Relaxed structures from a DFT study of an O vacancy near the interface of amorphous Al2O3 on amorphous In3GaZn2O8

They can include metastable forms and reference structures, such as a clean host or a free molecule. Learned potentials proposed many of the starting structures, and made any amorphous part.

A periodic cell (Al104Ga20In60O315Zn40, charge +2), relaxed in HSE06:
539
Lattice="11 11 0 -11 11 0 0 0 26.1985" pbc="T T T"
O -3.348 9.477 0.154
O 0.357 10.032 0.175
O 0.356 21.113 0.236
O 7.532 9.435 0.279
In -2.674 14.531 0.258
In 2.603 3.778 0.575
O 5.587 7.15 0.594
In -2.834 3.347 0.714
Zn -7.38 11.375 0.728
Zn 3.521 11.379 0.747
In 2.675 14.802 0.652
O -5.392 7.361 0.762
Zn -3.947 11.203 0.781
Zn 6.808 11.139 0.852
In -1.533 9.075 1.031
O -5.013 14.182 1.05
O -1.661 16.151 1.006
Ga -5.232 16.26 0.987
Ga -5.169 5.536 1.137
In -7.517 7.548 1.103
O 1.327 18.729 1.145
In -1.628 20.099 1.098
In 3.581 7.546 1.178
O 1.426 7.721 1.156
O -1.647 4.891 1.338
O 6.077 13.796 1.265
O 3.888 5.264 1.437
In 0.143 6.04 1.359
O 3.97 16.284 1.423
In 0.182 16.984 1.369
Zn 0.04 13.492 1.534
Zn 0.052 2.59 1.66
O -7.697 9.722 1.728
O -1.837 13.305 1.681
O 3.272 9.731 1.767
Zn 1.339 9.696 1.945
Zn -9.61 9.83 1.922
O -7.669 13.063 1.856
O 3.303 13.095 1.872
O -1.742 2.086 2.019
O 1.171 4.075 2.244
O -1.319 7.422 2.289
O 1.078 15.003 2.288
O -5.076 11.035 2.362
O -1.607 18.477 2.438
O -2.106 10.473 2.524
O 0.838 11.852 2.498
O 0.905 0.917 2.561
O 5.928 10.856 2.595
In -5.511 13.021 2.636
O 8.887 10.361 2.748
O -4.425 16.544 2.679
Zn -2.504 16.675 2.663
O -4.341 5.655 2.808
Zn -2.365 5.679 2.998
In 5.287 12.913 2.961
O -7.089 7.323 3.162
Zn 4.027 4.754 3.295
O 4.317 7.517 3.264
Ga 10.377 11.224 3.378
Ga 2.252 12.681 3.388
Zn 4.085 16.227 3.413
Ga -0.661 11.116 3.453
Ga -8.567 12.634 3.463
Zn -2.114 13.725 3.518
In -6.764 9.481 3.595
O 0.308 9.502 3.645
In 4.24 9.661 3.636
O 0.593 17.555 3.579
O 0.335 20.537 3.586
O 0.799 6.594 3.676
Zn -2.139 2.523 3.854
O -3.788 12.904 3.929
Ga -0.663 18.905 3.919
Ga -0.634 7.784 4.02
In -3.735 10.694 4.143
O -6.266 14.213 4.061
O -1.586 15.534 4.06
O 3.61 11.672 4.164
O 7.067 12.752 4.226
O 4.763 14.597 4.193
O -1.378 4.307 4.31
In 0.812 4.568 4.276
O -4.916 8.972 4.274
In 7.325 10.353 4.286
O -7.552 11.332 4.299
In 0.629 15.506 4.34
Zn 2.32 18.122 4.295
In 6.157 6.734 4.417
In -4.519 6.941 4.549
Zn 2.674 7.126 4.484
O -0.945 12.488 4.591
O -2.414 7.273 4.69
O 7.682 8.137 4.749
O 1.741 2.655 4.84
O 2.933 5.251 4.765
O 2.647 16.281 4.822
O -0.991 1.201 4.854
O 1.734 13.657 4.856
O -8.23 8.758 5.228
O 2.983 8.842 5.311
O 5.493 9.955 5.28
Zn 1.199 9.474 5.493
Zn 1.039 20.581 5.457
O -2.225 10.196 5.566
In -4.793 13.806 5.571
In 6.369 14.191 5.562
O -4.182 15.958 5.604
O -3.849 5.104 5.74
O -0.566 19.22 5.732
O -0.188 8.113 5.86
O -4.761 11.527 5.953
Zn 4.448 11.498 5.98
O -5.91 6.853 6.116
Zn -6.76 11.581 6.053
In 3.235 14.809 6.1
In -2.074 15.692 6.14
O 5.079 6.887 6.205
O 8.05 10.481 6.333
O 0.037 15.979 6.296
Zn 1.021 1.744 6.412
In -1.687 4.474 6.383
O 0.757 4.927 6.386
In 2.826 4.086 6.493
In -1.767 12.018 6.485
Zn 1.142 12.643 6.492
In -2.157 8.302 6.592
O 4.736 13.312 6.551
O -6.639 13.501 6.581
O -2.99 13.861 6.728
In -2.523 19.388 6.77
O 0.904 10.741 6.891
O -10.403 10.811 6.891
In 9.343 11.977 6.881
O 7.977 13.769 6.853
In -7.184 8.203 6.992
In 4.605 8.645 7.039
Zn 0.097 17.746 6.986
Zn 0.458 6.669 7.081
O -0.53 2.702 7.261
Zn -5.038 5.562 7.267
O -0.441 13.315 7.338
Zn -5.223 16.409 7.252
O -1.985 17.405 7.426
O -1.532 6.267 7.49
O -6.724 10.22 7.513
O -3.828 8.629 7.737
O 2.223 13.782 7.661
O 1.587 18.858 7.732
O 4.568 10.619 7.769
O 2.052 2.615 7.864
In -4.552 10.707 7.899
O 4.256 15.659 7.911
O 1.603 7.896 7.966
O 4.059 4.723 8.12
O 6.84 8.694 8.072
Ga 0.707 20.53 8.235
Ga 0.848 9.563 8.303
O -2.644 11.551 8.337
In 6.692 10.821 8.379
In 4.071 13.5 8.629
O -0.976 19.919 8.624
In -6.991 13.441 8.676
O -4.1 4.935 8.857
O 8.542 11.717 8.855
O -5.053 12.652 8.896
In -3.26 13.734 8.852
In 7.731 13.892 8.948
O -4.3 15.771 8.877
O -6.662 7.846 9.006
O -0.889 9.284 8.958
In 0.328 14.103 9.041
In 0.379 3.082 9.139
O 5.998 12.755 9.056
Zn -2.34 5.759 9.179
O 4.333 8.2 9.205
Zn -2.527 16.628 9.176
In -4.467 8.013 9.611
O -1.642 14.902 9.624
O -1.551 3.994 9.707
Zn 2.313 7.568 9.728
O -9.231 9.625 9.749
In -7.028 9.918 9.746
Zn 1.971 18.551 9.728
O 1.814 9.821 9.858
In 3.933 10.213 9.922
O -7.547 11.884 9.93
In 4.515 16.383 9.86
O 0.024 1.219 10.009
O -4.913 10.004 9.998
In 4.747 5.178 10.056
In 6.429 8.177 10.09
In -1.735 11.065 10.143
O 3.29 12.202 10.055
O -0.186 12.403 10.246
O 1.746 14.893 10.297
Ga -1.047 19.129 10.298
O 1.74 3.916 10.424
O -2.537 7.277 10.398
O 6.07 10.229 10.393
O -2.645 18.192 10.388
Ga -0.872 8.153 10.462
Zn -9.323 11.48 10.543
O 4.54 14.441 10.615
O 0.31 17.95 10.621
O 0.497 7.016 10.714
Zn 1.474 11.567 10.662
O -6.49 14.218 10.693
O -3.063 12.649 10.842
Zn -5.136 12.564 10.888
O 3.164 6.38 11.008
O -5.162 6.549 10.959
In 9.349 11.548 10.952
Zn 5.849 12.948 11.049
O 3.004 17.454 10.956
O 7.878 13.085 11.099
O 5.915 6.43 11.197
Ga 2.912 13.913 11.478
O -1.246 20.553 11.54
Ga 2.889 2.97 11.602
O -1.185 9.603 11.629
In -2.021 3.648 11.785
In -1.799 13.924 11.84
In 1.295 16.398 11.821
In 1.355 5.478 11.895
O -7.24 9.475 11.969
O 3.71 9.556 12.046
Zn -3.39 6.814 12.208
O -8.931 12.439 12.205
Zn -3.166 17.348 12.154
In -6.588 7.417 12.255
In 4.412 7.468 12.323
O 2.04 12.474 12.279
O -0.183 14.976 12.389
O -0.209 4.016 12.461
O -3.072 15.492 12.588
O -3.257 4.938 12.723
O 6.194 8.53 12.661
Zn 5.541 10.372 12.699
O -5.594 12.102 12.673
O 5.315 12.281 12.733
O -4.777 8.346 12.809
Zn -5.461 10.207 12.826
O 2.894 15.255 12.761
O 2.861 4.275 12.866
O -0.992 1.147 13.058
O -0.981 12.428 13.322
Ga -1.096 19.944 13.302
Ga -1.072 9.079 13.404
Ga 0.797 1.402 13.494
O -2.344 18.576 13.483
O -2.278 7.693 13.596
In -8.529 9.408 13.626
Ga 0.838 12.486 13.617
In 2.461 9.469 13.686
O 0.611 19.39 13.734
O 0.616 8.436 13.814
O 0.818 5.717 14.033
O 3.365 7.522 14.033
O 0.799 16.7 13.954
O 3.392 18.495 13.997
Al -0.085 15.22 14.116
Al -0.082 4.251 14.191
Ga -5.101 12.989 14.176
Ga 5.918 13.08 14.237
O -5.343 14.831 14.203
O 5.656 14.913 14.326
Al -3.496 15.18 14.274
Al -3.531 4.321 14.358
Zn 3.861 4.476 14.4
O 7.747 13.498 14.379
Zn 3.807 15.493 14.355
O -9.601 10.97 14.49
O -3.311 13.388 14.469
In 7.083 8.501 14.561
O 6.367 10.468 14.633
O 1.384 11.011 14.572
O 0.84 2.828 14.656
In -3.88 8.47 14.706
O -4.676 10.392 14.697
O 0.934 13.935 14.743
O 9.421 9.938 14.81
O -1.558 10.002 14.94
Al 0.714 18.088 14.942
O -1.605 4.551 15.037
Al 0.716 7.126 15.003
O -1.592 15.488 14.986
In 9.109 12.069 15.118
In -1.855 12.113 15.244
O -3.752 16.674 15.337
O -3.742 5.752 15.463
O -7.957 9.362 15.696
O 3.051 9.383 15.748
O -0.833 18.252 15.84
O 4.04 5.762 15.928
O -0.806 7.283 15.943
Al -7.386 7.619 15.861
Al 3.618 7.626 15.876
O 5.607 7.674 15.932
O -5.769 12.544 15.9
O 5.271 12.579 15.941
O 4.029 16.769 15.926
Al -2.053 16.945 15.921
Al -2.039 6 16.025
O -5.409 7.679 16.015
O 2.994 3.509 16.221
O 1.909 6.866 16.24
Al -9.19 10.522 16.219
O 1.893 17.858 16.195
Al 1.826 10.55 16.282
Al -4.867 11.048 16.302
Al 6.149 11.052 16.266
O 3.008 14.529 16.284
Al -1.257 19.962 16.293
Al 1.18 2.623 16.422
Al 5.76 5.85 16.398
Al -1.241 8.992 16.396
Al -5.272 5.861 16.468
Al 1.222 13.659 16.5
O -0.669 2.068 16.601
O 8.051 8.494 16.589
Al 2.357 5.17 16.689
O -2.933 8.478 16.701
O 7.823 11.428 16.746
O -0.609 13.084 16.695
Al 2.369 16.19 16.714
O -3.198 11.417 16.801
O -8.997 12.139 16.849
O 2.057 12.166 16.901
Al -6.465 13.859 16.914
O 0.283 20.713 16.901
O 0.631 4.289 16.971
O 0.308 9.742 16.961
Al 4.539 13.871 16.968
O 0.647 15.315 17.077
O -5.265 15.168 17.21
O 5.719 15.186 17.267
Al -1.252 3.561 17.391
O 5.492 9.848 17.375
O -5.51 9.851 17.431
Al -1.212 14.585 17.439
Al 6.528 8.28 17.473
O -2.112 16.157 17.505
O -2.113 5.156 17.58
Al -4.485 8.271 17.552
O 8.024 13.892 17.841
O -7.178 7.761 17.873
O 3.843 7.756 17.86
O -2.952 13.89 17.853
O -4.404 6.404 18.029
O -4.377 17.41 17.951
Al -3.731 15.462 18.102
Al -3.752 4.461 18.155
O -8.418 10.273 18.187
O 2.595 10.284 18.238
Al 4.082 9.413 18.333
Al 7.91 12.225 18.321
O 2.52 5.287 18.441
Al -6.935 9.411 18.353
Al -3.091 12.235 18.355
O -6.811 13.024 18.408
O 4.213 13.048 18.474
O 2.544 16.313 18.46
Al 0.825 20.622 18.641
Al 0.847 9.63 18.687
Al -8.476 12.137 18.677
Al 2.556 12.16 18.725
O 1.417 2.572 18.801
O 1.422 13.578 18.845
Al 2.689 6.956 18.929
Al 2.699 17.966 18.969
Al 1.088 4.359 19.091
Al 1.116 15.378 19.107
O -0.797 3.49 19.174
O 1.32 8.004 19.166
O 6.812 8.559 19.225
O -4.536 11.62 19.182
O 6.47 11.625 19.164
O -0.81 14.505 19.228
O 1.323 19.012 19.157
O -4.213 8.537 19.299
O -0.858 9.093 19.254
O 9.335 11.884 19.328
O -0.851 20.1 19.255
O 0.028 5.754 19.441
O -1.678 11.896 19.373
Al -0.114 1.849 19.538
O 0.045 16.755 19.497
O -10.212 11.201 19.55
O 0.761 11.203 19.586
Al -0.114 12.86 19.567
Al -3.802 6.805 19.743
Al -3.786 17.836 19.675
O -3.514 4.754 19.912
Al -1.58 5.047 19.948
Al -0.344 7.441 19.906
Al -5.947 12.565 19.921
O -3.505 15.771 19.86
Al -0.332 18.456 19.917
O -2.084 6.82 20.046
Al 5.085 12.576 19.992
Al -1.57 16.062 19.995
O -2.077 17.829 20.033
O -6.49 9.392 20.148
O 4.518 9.383 20.126
Al 9.479 10.364 20.246
Al -4.633 10.018 20.302
Al 6.37 10.015 20.278
Al -1.514 10.359 20.253
O -7.65 11.902 20.37
O 3.338 11.919 20.417
O 3.415 6.79 20.526
O 3.45 17.784 20.548
O 5.922 6.424 20.848
O 1.81 4.318 20.903
O -5.112 13.877 20.908
O 1.888 15.315 20.901
O -5.059 6.405 20.956
O 7.967 10.235 21.047
O 5.906 13.85 21.038
O -3.026 10.213 21.066
O 0.442 1.899 21.265
Al -6.182 7.794 21.29
Al 4.814 7.794 21.267
O 0.446 12.906 21.304
Al -4.883 15.68 21.28
Al -10.047 11.186 21.441
O -5.441 11.408 21.392
O 5.552 11.383 21.38
Al 6.131 15.649 21.409
Al -7.213 10.524 21.464
Al 3.79 10.514 21.465
Al 0.945 11.182 21.467
O -1.191 4.647 21.633
Al 2.928 5.506 21.617
O 0.152 7.421 21.621
O -8.905 9.836 21.57
O 2.085 9.824 21.552
O 0.168 18.457 21.621
O -0.593 10.378 21.736
O 10.41 10.415 21.723
O -1.21 15.669 21.689
Al 2.961 16.512 21.667
O 6.162 8.809 21.932
O -4.858 8.827 21.968
Al 1.355 3.094 22.088
Al 1.415 14.098 22.081
O 4.353 4.591 22.172
Al -4.548 12.752 22.222
O 4.37 15.604 22.3
Al 1.713 8.135 22.376
Al 6.523 12.656 22.354
Al 1.695 19.166 22.411
Al 0.104 5.74 22.507
Al 0.131 16.783 22.544
O -7.363 8.222 22.612
O 3.62 8.226 22.581
Al -3.426 9.521 22.631
Al 7.545 9.598 22.634
O -2.862 13.195 22.68
O 8.176 13.306 22.726
O 1.876 6.279 22.8
O -3.829 15.806 22.791
O 1.901 17.328 22.806
Al -2.244 14.943 22.913
Al -2.18 4.121 23.017
O -3.848 4.841 22.956
O -8.238 13.426 22.991
O 2.781 13.407 23.034
O 0.6 4.017 23.335
O -7.034 10.915 23.279
O 3.953 10.892 23.293
O 0.684 15.068 23.299
Al -0.535 9.931 23.416
O -10 11.436 23.419
O 0.991 11.392 23.43
Al -0.551 21.056 23.431
O -2.016 8.828 23.45
O 6.978 11.072 23.532
Al -6.861 14.423 23.482
O -2.029 19.963 23.476
O -3.947 10.995 23.602
O -5.421 13.388 23.649
Al 4.171 14.371 23.566
O -1.19 5.84 23.776
O 5.599 13.339 23.755
O 0.771 8.77 23.856
Al 2.623 11.841 23.865
Al -8.367 11.865 23.853
O -0.979 17.025 23.867
O 0.724 19.838 23.878
O 5.03 6.396 24.081
Al -6.876 7.863 24.243
Al 4.149 7.854 24.202
Al -2.622 12.219 24.185
Al -4.408 16.755 24.194
O -6.001 6.395 24.336
Al -5.608 10.763 24.317
Al 5.394 10.753 24.315
Al 8.612 12.616 24.317
Al -4.454 5.694 24.404
Al -1.75 7.335 24.426
Al -1.715 18.452 24.412
O -1.206 11.231 24.536
O -1.666 14.505 24.547
O 9.845 11.367 24.584
O -1.694 3.375 24.657
O -5.627 9.074 24.799
O 5.395 9.053 24.773
O -3.418 18.118 24.79
O -3.433 7.077 24.916
Al 0.067 14.896 24.908
Al 0.024 3.854 24.971
Al 0.476 11.607 25.32
O -6.97 14.416 25.263
Al 0.52 0.645 25.382
O 2.865 8.036 25.372
O 4.074 14.341 25.355
O 2.798 19.089 25.364
O -8.667 11.672 25.534
O 2.292 11.656 25.54
Al -5.314 13.543 25.543
Al 1.072 8.378 25.613
O -3.528 12.752 25.609
O -4.348 15.637 25.559
Al 0.989 19.448 25.637
O 7.497 12.736 25.694
Al 5.686 13.44 25.682
O -0.683 7.691 25.784
Al -4.441 8.243 25.808
Al 6.554 8.178 25.778
O -5.812 11.745 25.781
O 0.335 13.325 25.788
O -0.776 18.857 25.846
O 0.409 2.357 25.911
O -4.372 4.652 25.864
O 1.013 4.954 25.933
O 5.174 11.641 25.853
O 1.101 15.898 25.959
